Relaxed point defects in Be3CdZnS5 (P1)

Each is one defect in a periodic cell, named by the atoms that it adds and removes. Nearby atoms may have rearranged, and its site needn't be the most stable one. Unless it was free, the lattice is the bulk crystal's, which may come from another functional.

P in place of one S atom (Be24Cd8PS39Zn8, charge +1), relaxed in r2SCAN+rVV10:
80
Lattice="-3.1275 -5.9754 9.1507 -3.1289 5.9776 9.1517 -12.4591 0.0014 0.0105" pbc="T T T"
S -4.928 -0.905 1.642
S -11.175 -0.852 1.69
Cd -7.261 -0.035 1.786
Cd -1.071 0.03 1.81
Zn -4.114 0.003 3.638
Zn -10.369 0.056 3.66
S -8.258 -0.905 3.936
S -2.012 -0.899 3.944
S -13.728 2.105 5.404
S -7.545 2.083 5.373
Cd -5.18 -2.964 5.475
Cd -5.218 3.012 5.493
Cd -11.533 -2.946 5.559
S -5.283 -0.478 5.593
Be -13.571 0.011 5.623
Be -7.344 -0.001 5.612
S -11.48 -0.426 5.655
Cd -11.415 3.018 5.668
Zn -14.594 3.021 7.348
Zn -14.573 -2.974 7.414
S -8.342 -0.692 7.368
S -14.605 -0.646 7.364
Be -4.193 -0.003 7.353
Zn -8.286 3.008 7.357
Zn -8.291 -3.004 7.455
Be -10.398 -0.096 7.47
S -10.44 -3.862 7.624
S -4.232 -3.869 7.605
S -4.202 2.094 7.575
P -10.283 2.003 7.962
S -11.59 -0.961 8.936
S -5.286 -0.9 8.911
S -5.305 5.093 8.908
S -11.618 5.184 8.896
Be -11.779 3.146 9.017
Be -7.195 -0.057 9.06
Be -13.496 -0.049 9.08
S -7.035 2.107 9.139
Be -5.212 -3.011 9.229
S -13.533 2.138 9.237
Be -5.145 2.977 9.192
S -7.165 -3.871 9.265
S -13.445 -3.832 9.273
Be -11.471 -3.055 9.255
S -10.158 2.332 10.134
Be -8.09 2.981 10.673
S -14.308 -0.861 10.83
S -8.044 -0.893 10.799
Be -14.475 -2.96 10.923
Be -8.208 -2.999 10.894
Be -14.506 3.042 10.897
S -10.326 -3.498 11.021
S -4.095 -3.447 11.009
Cd -10.409 -0.087 10.958
Cd -4.192 0.031 10.961
S -4.107 2.534 11.008
S -7.24 2.301 12.476
S -7.15 -3.674 12.568
S -13.422 -3.622 12.638
S -13.443 2.302 12.575
Be -11.422 -2.994 12.786
Be -5.173 -2.974 12.786
Zn -13.489 -0.019 12.812
Zn -7.25 0.001 12.786
Be -5.239 3.001 12.758
S -11.375 -0.889 13.087
S -5.145 -0.893 13.09
Be -11.753 3.107 13.252
S -16.966 2.101 14.536
S -10.659 2.085 14.571
S -8.42 -0.463 14.746
S -14.646 -0.467 14.776
Be -16.731 0.016 14.762
Be -10.487 -0.015 14.761
S -17.756 -0.627 16.516
S -11.505 -0.636 16.511
Be -13.555 0.036 16.509
Be -7.343 0.016 16.508
Be -16.672 0.023 18.238
Be -10.36 -0.039 18.217

P in place of one S atom (Be24Cd8PS39Zn8, charge +3), relaxed in r2SCAN+rVV10:
80
Lattice="-3.1275 -5.9754 9.1507 -3.1289 5.9776 9.1517 -12.4591 0.0014 0.0105" pbc="T T T"
S -4.916 -0.884 1.669
S -11.223 -0.804 1.722
Cd -1.133 0.125 1.786
Cd -7.222 0.012 1.894
Zn -4.117 0.027 3.645
Zn -10.301 0.14 3.635
S -1.999 -0.892 3.913
S -8.293 -0.888 3.984
S -13.861 2.12 5.259
Cd -11.572 3.192 5.29
S -7.626 2.077 5.418
Cd -5.238 -2.951 5.526
Cd -5.202 2.953 5.521
Cd -11.414 -3.185 5.582
S -5.271 -0.448 5.61
Be -7.33 -0.006 5.618
Be -13.724 0.06 5.583
S -11.518 -0.178 5.794
P -11.054 1.512 7.154
Zn -14.575 3.049 7.225
S -14.608 -0.665 7.344
Zn -8.235 -3.052 7.409
Zn -14.588 -2.998 7.4
S -8.276 -0.721 7.393
Be -4.202 0.009 7.385
Zn -7.956 3.126 7.366
S -4.235 -3.883 7.607
Be -10.263 -0.414 7.609
S -10.382 -3.914 7.687
S -4.15 2.107 7.679
S -12.75 1.868 8.491
S -5.296 -0.874 8.923
S -5.321 5.093 8.915
S -11.494 -1.102 9.037
Be -13.369 -0.216 8.983
S -11.551 5.109 8.972
Be -7.206 -0.06 9.113
S -13.429 -3.88 9.221
Be -5.217 -2.992 9.21
S -7.21 2.114 9.241
Be -5.23 3.004 9.227
S -7.159 -3.859 9.264
Be -11.443 -3.165 9.317
Be -11.513 3.186 9.564
Be -14.459 -2.931 10.818
S -8.046 -0.882 10.826
S -14.268 -0.799 10.758
Be -8.233 -2.984 10.875
Be -8.194 3.021 10.897
S -4.091 -3.381 10.967
Cd -10.367 -0.02 11.019
Cd -4.17 0.014 10.959
S -10.314 2.502 11.022
S -4.184 2.53 11.035
S -10.311 -3.491 11.064
Be -14.792 3.274 11.327
S -7.202 -3.654 12.542
S -13.394 -3.582 12.499
S -13.422 2.356 12.495
S -7.214 2.31 12.58
Be -5.251 -2.928 12.695
Be -11.418 -2.945 12.791
Zn -13.468 0.019 12.763
Zn -7.255 0.009 12.815
Be -11.434 3.03 12.819
Be -5.272 3.013 12.808
S -11.391 -0.881 13.116
S -5.141 -0.863 13.084
S -16.923 2.145 14.544
S -10.697 2.088 14.52
Be -10.462 0.015 14.747
S -8.419 -0.51 14.76
S -14.644 -0.371 14.765
Be -16.743 0.05 14.758
S -17.738 -0.637 16.522
S -11.495 -0.631 16.526
Be -13.531 -0.017 16.531
Be -7.353 0.006 16.508
Be -16.646 -0.026 18.223
Be -10.358 -0.013 18.25

P in place of one S atom (Be24Cd8PS39Zn8, atomic moments summing to 0.6 μB), relaxed in r2SCAN+rVV10:
80
Lattice="-3.1275 -5.9754 9.1507 -3.1289 5.9776 9.1517 -12.4591 0.0014 0.0105" pbc="T T T"
S -11.149 -0.911 1.663
S -4.945 -0.879 1.659
Cd -7.293 0.002 1.797
Cd -1.022 0.013 1.807
Zn -10.351 -0.019 3.646
Zn -4.122 0.009 3.64
S -8.249 -0.927 3.93
S -2.019 -0.894 3.922
S -13.764 2.101 5.391
S -7.554 2.083 5.388
Cd -11.421 3.046 5.411
Cd -11.461 -3.002 5.536
Cd -5.216 -2.988 5.506
Cd -5.219 2.994 5.507
S -11.515 -0.493 5.599
S -5.283 -0.485 5.601
Be -13.58 0.009 5.595
Be -7.353 -0.005 5.592
Zn -14.556 -2.969 7.396
Zn -8.294 -2.96 7.395
S -14.609 -0.639 7.36
S -8.375 -0.634 7.355
Be -10.436 0.012 7.352
Be -4.206 0.001 7.365
Zn -14.551 2.992 7.393
Zn -8.33 3 7.389
S -4.216 -3.876 7.624
S -10.464 2.117 7.574
S -4.217 2.097 7.617
S -10.412 -3.82 7.656
S -11.55 -0.875 8.913
S -5.316 -0.887 8.918
S -11.55 5.087 8.878
S -5.314 5.083 8.931
Be -13.474 -0.031 9.068
Be -7.243 -0.031 9.069
S -13.407 -3.858 9.217
S -7.172 -3.849 9.235
Be -11.452 -2.993 9.242
Be -5.219 -3.009 9.229
S -13.419 2.122 9.239
S -7.192 2.128 9.228
Be -11.461 2.96 9.199
Be -5.227 2.96 9.223
S -14.294 -0.901 10.798
S -8.071 -0.881 10.8
Be -14.448 -3.004 10.859
Be -8.221 -2.986 10.871
Be -14.465 2.962 10.89
Be -8.238 2.994 10.868
S -10.319 -3.467 11.001
S -4.092 -3.46 11.001
Cd -10.407 0.022 10.951
Cd -4.172 0.004 10.97
S -10.346 2.522 10.987
S -4.106 2.51 10.998
S -13.373 -3.703 12.517
S -7.186 2.312 12.542
S -7.171 -3.666 12.552
S -13.425 2.238 12.584
Be -11.402 -3.006 12.778
Be -5.193 -2.982 12.784
Zn -13.458 -0.106 12.803
Zn -7.262 0.007 12.784
Be -11.44 2.964 12.787
Be -5.207 3.001 12.77
S -11.335 -0.923 13.083
S -5.172 -0.898 13.082
S -16.943 2.11 14.535
S -10.686 2.086 14.538
S -8.41 -0.478 14.757
Be -16.768 0.015 14.774
Be -10.472 -0.001 14.758
P -14.676 -0.418 14.851
S -17.772 -0.651 16.535
S -11.475 -0.636 16.528
Be -7.346 0 16.528
Be -13.487 0.082 16.542
Be -16.605 -0.041 18.216
Be -10.356 -0.033 18.235

P in place of one S atom (Be24Cd8PS39Zn8, charge +2, atomic moments summing to 0.6 μB), loosely relaxed in r2SCAN+rVV10:
80
Lattice="-3.1275 -5.9754 9.1507 -3.1289 5.9776 9.1517 -12.4591 0.0014 0.0105" pbc="T T T"
S -4.912 -0.874 1.663
S -11.213 -0.835 1.691
Cd -1.116 0.08 1.804
Cd -7.218 0.041 1.883
Zn -4.121 0.024 3.652
Zn -10.345 0.058 3.664
S -2.029 -0.908 3.918
S -8.265 -0.888 3.952
S -13.767 2.075 5.303
S -7.622 2.091 5.424
Cd -11.461 3.076 5.436
Cd -11.43 -3.029 5.523
Cd -5.237 -2.956 5.522
Cd -5.207 2.959 5.527
S -11.519 -0.502 5.601
S -5.291 -0.448 5.613
Be -13.595 -0.022 5.577
Be -7.363 -0.009 5.624
Zn -14.548 3.041 7.235
S -14.599 -0.676 7.337
Zn -14.554 -3.011 7.394
Zn -8.309 -2.989 7.4
S -8.384 -0.652 7.374
Be -10.453 -0.221 7.416
Be -4.193 -0.004 7.374
Zn -8.035 3.134 7.38
S -10.427 -3.898 7.629
S -4.22 -3.88 7.607
P -10.974 1.864 7.675
S -4.137 2.102 7.669
S -12.854 1.933 8.691
S -5.319 -0.877 8.907
S -5.323 5.097 8.91
S -11.513 -1.069 8.961
Be -13.389 -0.226 8.998
S -11.544 5.18 8.971
Be -7.247 -0.056 9.079
S -13.431 -3.877 9.246
S -7.18 -3.838 9.24
Be -5.224 -2.999 9.205
S -7.21 2.122 9.234
Be -5.223 3.002 9.215
Be -11.445 -3.132 9.272
Be -11.351 3.233 9.453
S -8.058 -0.876 10.815
S -14.28 -0.834 10.776
Be -14.465 -2.955 10.858
Be -8.223 -2.976 10.881
Be -8.191 3.021 10.904
S -10.312 -3.465 11.044
S -4.1 -3.413 10.973
Cd -10.395 -0.016 10.958
Cd -4.183 -0.009 10.955
S -10.281 2.516 11.03
S -4.173 2.514 11.026
Be -14.749 3.232 11.291
S -13.396 -3.633 12.541
S -13.404 2.31 12.473
S -7.178 -3.655 12.561
S -7.198 2.304 12.578
Be -5.202 -2.964 12.735
Be -11.425 -2.952 12.784
Zn -13.485 -0.005 12.787
Zn -7.253 0.001 12.803
Be -11.436 3.028 12.809
Be -5.251 2.993 12.82
S -11.382 -0.879 13.089
S -5.147 -0.892 13.084
S -16.905 2.1 14.542
S -10.702 2.103 14.529
Be -16.724 0.02 14.748
Be -10.472 0.024 14.734
S -8.422 -0.504 14.754
S -14.645 -0.438 14.763
S -17.735 -0.641 16.514
S -11.505 -0.61 16.517
Be -13.55 0.017 16.513
Be -7.349 0.007 16.504
Be -16.641 -0.024 18.223
Be -10.363 -0.001 18.242

P in place of one S atom (Be54Cd18PS89Zn18, charge -1), relaxed in r2SCAN+rVV10:
180
Lattice="9.3316 -5.9768 9.1402 -9.3571 -5.9747 9.156 -9.3296 -11.9527 -9.1417" pbc="T T T"
S -8.031 -12.843 -7.484
S -7.144 -9.674 -5.749
Zn -7.219 -11.944 -5.495
S -11.349 -12.871 -5.215
S -4.435 -9.872 -3.768
Cd -8.313 -14.952 -3.645
Be -10.455 -11.957 -3.555
Be -4.231 -11.958 -3.555
Be -4.24 -5.99 -3.559
S -8.385 -12.45 -3.547
Zn -11.418 -14.943 -1.76
Zn -5.196 -14.941 -1.761
S -11.48 -12.615 -1.795
S -5.247 -12.615 -1.795
Be -7.304 -11.961 -1.785
Zn -5.22 -8.953 -1.769
S -5.231 -6.628 -1.782
S -7.311 -15.853 -1.533
S -13.538 -15.839 -1.527
S -7.318 -9.882 -1.537
S -8.426 -12.859 -0.243
S -2.18 -12.838 -0.221
S -2.182 -6.876 -0.237
Be -10.347 -11.992 -0.084
Be -4.112 -11.991 -0.083
Be -4.109 -6.022 -0.087
S -10.285 -15.811 0.083
S -4.051 -15.808 0.077
Be -14.552 -14.967 0.076
Be -8.325 -14.976 0.067
Be -2.09 -14.961 0.075
S -4.058 -9.832 0.071
Be -8.322 -8.996 0.057
Be -2.094 -9.003 0.074
S -4.046 -3.856 0.083
Be -2.093 -3.016 0.072
S -4.953 -12.838 1.644
S 1.323 -12.839 1.633
S 1.292 -6.857 1.646
S -11.17 -18.811 1.664
S -4.932 -18.813 1.654
Be -11.328 -14.937 1.724
Be -5.1 -14.943 1.718
Be 1.15 -14.937 1.723
S -11.168 -12.833 1.655
Be -5.105 -8.963 1.711
Be 1.138 -8.965 1.71
S -4.939 -6.855 1.656
Be 1.132 -2.994 1.721
Cd -13.514 -17.906 1.819
Cd -7.274 -17.914 1.805
Cd -1.035 -17.903 1.812
S -13.425 -15.41 1.847
S -7.203 -15.415 1.846
S -0.964 -15.407 1.844
Cd -1.011 -11.953 1.849
Cd -7.291 -11.928 1.789
S -7.205 -9.433 1.849
S -0.969 -9.443 1.846
Cd -1.048 -5.963 1.805
S -0.968 -3.463 1.845
S -10.277 -15.626 3.404
S -4.048 -15.635 3.39
S -10.274 -9.652 3.398
S -4.057 -9.653 3.383
S 2.212 -9.639 3.351
S -4.045 -3.675 3.401
S 2.187 -3.697 3.391
Zn -10.355 -17.927 3.648
Zn -4.115 -17.932 3.641
Be -14.536 -14.942 3.631
Be -8.298 -14.943 3.626
Be -2.064 -14.947 3.635
Zn -10.357 -11.956 3.643
Zn -4.136 -11.955 3.628
Be -8.296 -8.965 3.628
Be -2.078 -8.962 3.621
Zn -4.131 -5.975 3.639
Zn 2.096 -6.006 3.648
Be -2.062 -3 3.626
Zn 2.058 -11.971 3.697
S -14.475 -18.849 3.94
S -8.25 -18.835 3.932
S -14.464 -12.864 3.926
S -8.249 -12.857 3.926
S -2.064 -12.866 3.932
S -8.25 -6.88 3.94
S -2.03 -6.878 3.928
S -1.316 -15.863 5.37
S -7.549 -15.834 5.38
S -7.557 -9.861 5.387
S 4.893 -9.867 5.371
S -1.374 -9.843 5.375
S -1.323 -3.902 5.382
S 4.903 -3.892 5.377
Cd -11.446 -20.913 5.511
Cd -5.218 -20.916 5.507
Cd -11.464 -14.93 5.512
Cd -5.202 -14.932 5.504
Cd 1.012 -14.813 5.5
Cd 1.016 -9.081 5.485
Cd -5.207 -8.972 5.501
S -11.513 -18.411 5.609
S -5.285 -18.412 5.594
Be -7.357 -17.926 5.591
S -11.51 -12.428 5.605
S -5.296 -12.432 5.599
P 0.926 -12.383 5.609
Be -7.361 -11.953 5.593
Be -1.127 -11.955 5.593
S -5.287 -6.464 5.603
S 0.943 -6.519 5.596
Be -7.358 -5.979 5.602
Be -1.116 -5.997 5.592
Be 5.106 -5.981 5.587
S -8.378 -18.582 7.345
Be 2.028 -11.958 7.34
S 4.086 -6.631 7.347
Be 2.021 -6.004 7.345
Zn -8.32 -20.909 7.397
Be -10.433 -17.933 7.376
Be -4.198 -17.933 7.356
Zn -8.323 -14.934 7.382
Zn -2.07 -14.926 7.352
S -8.382 -12.604 7.353
S -2.18 -12.605 7.36
Be -10.434 -11.958 7.367
Be -4.211 -11.962 7.369
Zn -8.321 -8.964 7.392
Zn -2.09 -8.962 7.378
Zn 4.134 -8.966 7.383
S -8.379 -6.633 7.363
S -2.151 -6.63 7.356
Be -4.203 -5.985 7.363
S -10.439 -21.81 7.623
S -10.44 -15.833 7.617
S -4.199 -15.835 7.611
S -10.443 -9.856 7.62
S -4.218 -9.858 7.623
S 2.034 -9.837 7.65
S -5.311 -18.822 8.901
S 0.91 -12.852 8.919
S -5.334 -12.849 8.91
S -5.319 -6.871 8.914
S 0.905 -6.865 8.91
S 7.145 -6.868 8.91
Be -1.014 -12.002 9.05
Be -7.242 -17.974 9.059
Be -7.252 -11.991 9.067
Be -7.244 -6.016 9.074
Be -1.019 -6.015 9.066
Be 5.217 -6.016 9.056
S -7.178 -21.788 9.224
S -7.183 -15.809 9.212
S -0.954 -15.81 9.213
Be -5.222 -14.973 9.211
S -7.186 -9.832 9.231
S -0.953 -9.832 9.222
Be -5.227 -8.993 9.222
Be 1.01 -8.985 9.225
S -1.833 -12.835 10.804
Be -1.991 -14.943 10.854
Cd -4.177 -11.943 10.943
Cd 2.043 -11.937 10.941
Be -1.995 -8.967 10.862
Be 4.236 -8.967 10.862
Cd -4.188 -17.907 10.958
S -4.089 -15.407 10.983
S -4.098 -9.441 10.994
S 2.134 -9.434 11.004
S -0.943 -9.651 12.543
Be -5.192 -14.938 12.761
Zn -1.023 -11.953 12.785
Be -5.194 -8.978 12.774
Be 1.037 -8.969 12.775
S -5.14 -12.853 13.079
S 1.771 -9.864 14.533
Cd -2.129 -14.946 14.643
S -2.18 -12.438 14.75
Be -1.1 -11.959 16.512
